Relaxed surfaces of NbW4 (R-3m)

Miller indices refer to the conventional cell with roughly a = 4.5 Å, c = 13.8 Å. A slab's termination, or an adsorbate's site, needn't be the most stable one. Unless it was free, the lattice is the bulk crystal's, which may come from another functional.

A (21-31) slab (14 Nb and 56 W atoms), relaxed in r2SCAN:
70
Lattice="5.291 0 0 -0.9661 20.9025 0 0 0 25.0619" pbc="T T F"
Nb -0.95 20.811 7.507
W 2.409 8.968 7.904
W 1.955 19.524 7.882
W 0.049 7.748 8.135
W -0.459 18.249 8.083
W 2.929 6.504 8.38
W 2.439 16.964 8.359
W 0.563 5.174 8.673
W 0.052 15.62 8.657
Nb 3.386 3.805 8.769
Nb 2.908 14.264 8.773
W 0.93 2.511 9.221
W 0.457 12.967 9.235
W 3.851 1.16 9.433
W 3.367 11.621 9.468
W 0.97 10.292 9.703
W 0.482 20.751 9.725
W 3.861 8.967 10.021
W 3.379 19.406 10.064
Nb 1.429 7.613 10.378
Nb 0.958 18.07 10.361
W 4.306 6.258 10.642
W 3.835 16.709 10.631
W 1.923 4.938 10.931
W 1.442 15.392 10.906
W 4.812 3.632 11.187
W 4.335 14.081 11.191
W 2.413 2.317 11.478
W 1.933 12.769 11.463
Nb -0.013 0.984 11.796
Nb -0.495 11.427 11.774
W 2.374 10.098 12.064
W 1.899 20.55 12.1
W -0.023 8.762 12.39
W -0.496 19.218 12.378
W 2.906 7.446 12.672
W 2.413 17.893 12.683
W 0.509 6.111 12.998
W 0.018 16.561 12.962
Nb 3.378 4.781 13.287
Nb 2.896 15.224 13.266
W 0.95 3.44 13.599
W 0.47 13.892 13.584
W 3.84 2.128 13.871
W 3.362 12.576 13.875
W 0.96 11.271 14.131
W 1.441 0.817 14.156
W 3.868 9.951 14.42
W 3.373 20.402 14.431
Nb 1.455 8.595 14.684
Nb 0.959 19.041 14.701
W 4.314 7.242 15.041
W 3.829 17.706 14.998
W 1.435 16.36 15.337
W 1.914 5.917 15.359
W 4.807 4.588 15.594
W 4.323 15.049 15.629
W 2.426 3.241 15.827
W 1.953 13.697 15.841
Nb -0.025 1.945 16.289
Nb -0.503 12.404 16.292
W 2.831 0.589 16.405
W 2.32 11.035 16.389
W -0.046 9.705 16.682
W -0.522 20.147 16.703
W 2.835 8.46 16.927
W 2.376 18.862 16.979
W 0.474 7.241 17.158
W -0.038 17.587 17.179
Nb 2.867 16.3 17.555

A (21-34) slab (8 Nb and 32 W atoms), relaxed in r2SCAN:
40
Lattice="5.291 0 0 -1.4416 11.3027 0 0 0 25.3641" pbc="T T F"
W 0.366 8.914 7.594
W 0.814 0.524 7.863
Nb 0.016 3.621 8.015
W 4.392 6.685 8.356
W 3.396 9.687 8.496
W 3.878 1.405 8.747
W 2.935 4.436 9.079
Nb 1.928 7.437 9.211
W 0.953 10.474 9.541
W 1.457 2.216 9.799
W 0.496 5.243 10.098
W -0.505 8.264 10.393
Nb 5.272 -0.001 10.67
W 4.348 3.027 10.91
W 3.375 6.047 11.183
W 2.379 9.082 11.463
W 2.857 0.832 11.751
Nb 1.92 3.851 12.012
W 0.976 6.875 12.267
W 0.008 9.907 12.548
W 0.475 1.641 12.817
W -0.493 4.673 13.097
Nb 3.854 7.697 13.352
W 2.917 10.717 13.613
W 3.395 2.466 13.901
W 2.399 5.501 14.181
W 1.426 8.521 14.454
Nb 1.944 0.246 14.694
W 0.988 3.284 14.971
W -0.013 6.305 15.266
W -0.974 9.332 15.565
W 4.821 1.074 15.823
Nb 3.846 4.112 16.153
W 2.839 7.113 16.285
W 1.896 10.143 16.618
W 2.378 1.861 16.868
W 1.382 4.863 17.008
Nb 0.467 7.928 17.349
W -0.331 11.024 17.501
W 0.117 2.634 17.77

A (11-26) slab (14 Nb and 56 W atoms), relaxed in r2SCAN:
70
Lattice="7.8167 0 0 -2.6056 12.8953 0 0 0 26.0611" pbc="T T F"
Nb 7.774 0.067 7.55
W 6.635 2.946 7.936
W 1.346 9.442 7.919
W 5.272 5.756 8.242
W -0.026 12.215 8.204
W 1.242 2.243 8.446
W 3.81 8.739 8.499
W -0.065 5.151 8.74
W 2.524 11.596 8.738
Nb 3.883 1.605 8.857
Nb -1.344 8.03 8.902
W 5.182 10.929 9.339
W 2.56 4.469 9.36
W 1.299 7.373 9.612
W 6.51 0.924 9.651
W 5.208 3.828 9.949
W -0.006 10.258 9.954
W 1.317 0.288 10.293
W 3.897 6.73 10.25
Nb 2.611 9.611 10.65
Nb 0.007 3.166 10.654
W 6.526 6.053 10.956
W 1.313 12.502 10.952
W 2.627 2.5 11.252
W 5.229 8.94 11.263
W 1.32 5.418 11.562
W 3.918 11.863 11.589
W 5.201 1.86 11.898
W -0.004 8.299 11.876
Nb 3.914 4.747 12.219
Nb -1.303 11.185 12.239
W 2.606 7.614 12.55
W -0.006 1.169 12.572
W 6.512 4.071 12.883
W 1.3 10.512 12.887
W 2.607 0.538 13.178
W 5.214 6.991 13.174
W 1.308 3.439 13.489
W 3.908 9.889 13.511
Nb 0 6.318 13.822
Nb 2.6 12.756 13.842
W 3.918 2.748 14.163
W -1.299 9.204 14.185
W 2.596 5.64 14.472
W 5.194 12.085 14.499
W 6.492 2.108 14.809
W 1.285 8.563 14.798
W 5.201 5.002 15.109
W -0.012 11.45 15.105
Nb 1.295 1.442 15.407
Nb 3.903 7.892 15.411
W -0.014 4.32 15.768
W 2.617 10.774 15.811
W 3.912 0.78 16.113
W -1.296 7.246 16.107
W 2.609 3.684 16.411
W 5.215 10.13 16.449
W 6.56 0.139 16.701
W 1.332 6.574 16.722
Nb 5.236 3.003 17.205
Nb 0.042 9.473 17.159
W 3.99 5.908 17.323
W -1.238 12.353 17.321
W 0.061 2.365 17.615
W 2.704 8.764 17.562
W 1.242 11.748 17.819
W 6.54 5.289 17.857
W 2.485 1.662 18.125
W 5.168 8.062 18.142
Nb 1.346 4.541 18.511

A (21-31) slab (7 Nb and 28 W atoms), relaxed in r2SCAN with the first 13 atoms held:
35
Lattice="5.291 0 0 -0.483 10.4512 0 0 0 24.7662" pbc="T T F"
W 4.313 6.28 10.623
W 1.912 4.954 10.917
W 4.82 3.637 11.208
W 2.42 2.311 11.501
Nb 0 0.974 11.797
W 2.388 10.089 12.092
W -0.012 8.763 12.385
W 2.896 7.446 12.677
W 0.495 6.12 12.97
Nb 3.366 4.783 13.265
W 0.946 3.446 13.561
W 3.837 2.12 13.854
W 1.454 0.803 14.145
Nb -0.469 10.365 7.508
W 2.436 9.077 7.879
W 0.022 7.807 8.074
W 2.928 6.523 8.359
W 0.543 5.173 8.665
Nb 3.384 3.824 8.785
W 0.94 2.523 9.237
W 3.855 1.156 9.439
W 0.968 10.303 9.726
W 3.861 8.96 10.062
Nb 1.435 7.626 10.358
W 3.872 9.94 14.422
Nb 1.45 8.585 14.689
W 4.313 7.233 15.04
W 1.912 5.909 15.349
W 4.799 4.572 15.565
W 2.424 3.244 15.809
Nb -0.026 1.957 16.272
W 2.823 0.576 16.394
W -0.038 9.696 16.685
W 2.834 8.453 16.924
W 0.473 7.223 17.158

A (10-11) slab (4 Nb and 16 W atoms), relaxed in r2SCAN with the first 8 atoms held:
20
Lattice="4.513 0 0 -2.2565 4.7857 0 0 0 29.066" pbc="T T F"
W 0 3.174 11.908
W 0 0.52 12.658
W 2.256 2.671 13.404
W 2.256 0.018 14.155
Nb 0 2.128 14.911
W 2.256 4.238 15.668
W 2.256 1.584 16.419
W 0 3.735 17.165
Nb 2.256 4.755 7.468
W 2.256 2.197 8.279
W 0 4.273 8.875
W 0 1.604 9.585
W 2.256 3.731 10.398
Nb 2.256 1.055 11.153
W 0 1.095 17.915
Nb 2.256 3.207 18.658
W 2.256 0.516 19.479
W 0 2.629 20.217
W 2.256 4.696 20.836
W 2.256 2.144 21.481

A (11-26) slab (7 Nb and 28 W atoms), relaxed in r2SCAN with the first 13 atoms held:
35
Lattice="6.9542 0 0 -2.9287 7.2473 0 0 0 25.7265" pbc="T T F"
W 0.739 4.514 10.932
W 5.48 2.215 11.237
W 0.352 7.168 11.556
Nb -1.832 4.88 11.89
W 2.938 2.592 12.225
W 0.739 0.299 12.543
W 2.552 5.247 12.848
W 0.352 2.953 13.167
Nb 5.122 0.665 13.502
W 0.009 5.624 13.836
W 4.764 3.33 14.155
W 2.552 1.031 14.46
W 4.378 5.985 14.779
W 1.76 0.762 7.606
W 3.635 5.744 7.91
W 1.461 3.299 8.164
W 6.237 1.021 8.426
Nb 1.115 6.02 8.561
W -1.061 3.716 9.045
W 3.659 1.476 9.286
W -1.462 6.422 9.608
W 3.283 4.128 9.929
Nb 1.101 1.835 10.314
W 2.918 6.814 10.63
Nb 2.195 3.694 15.081
W 0.016 1.413 15.44
W 1.815 6.374 15.767
W -0.384 4.077 16.091
W 4.376 1.798 16.393
Nb -0.724 6.771 16.849
W 3.996 4.512 17.007
W 1.793 2.23 17.303
W 3.602 7.114 17.525
W 1.576 4.748 17.809
Nb -0.723 2.551 18.188
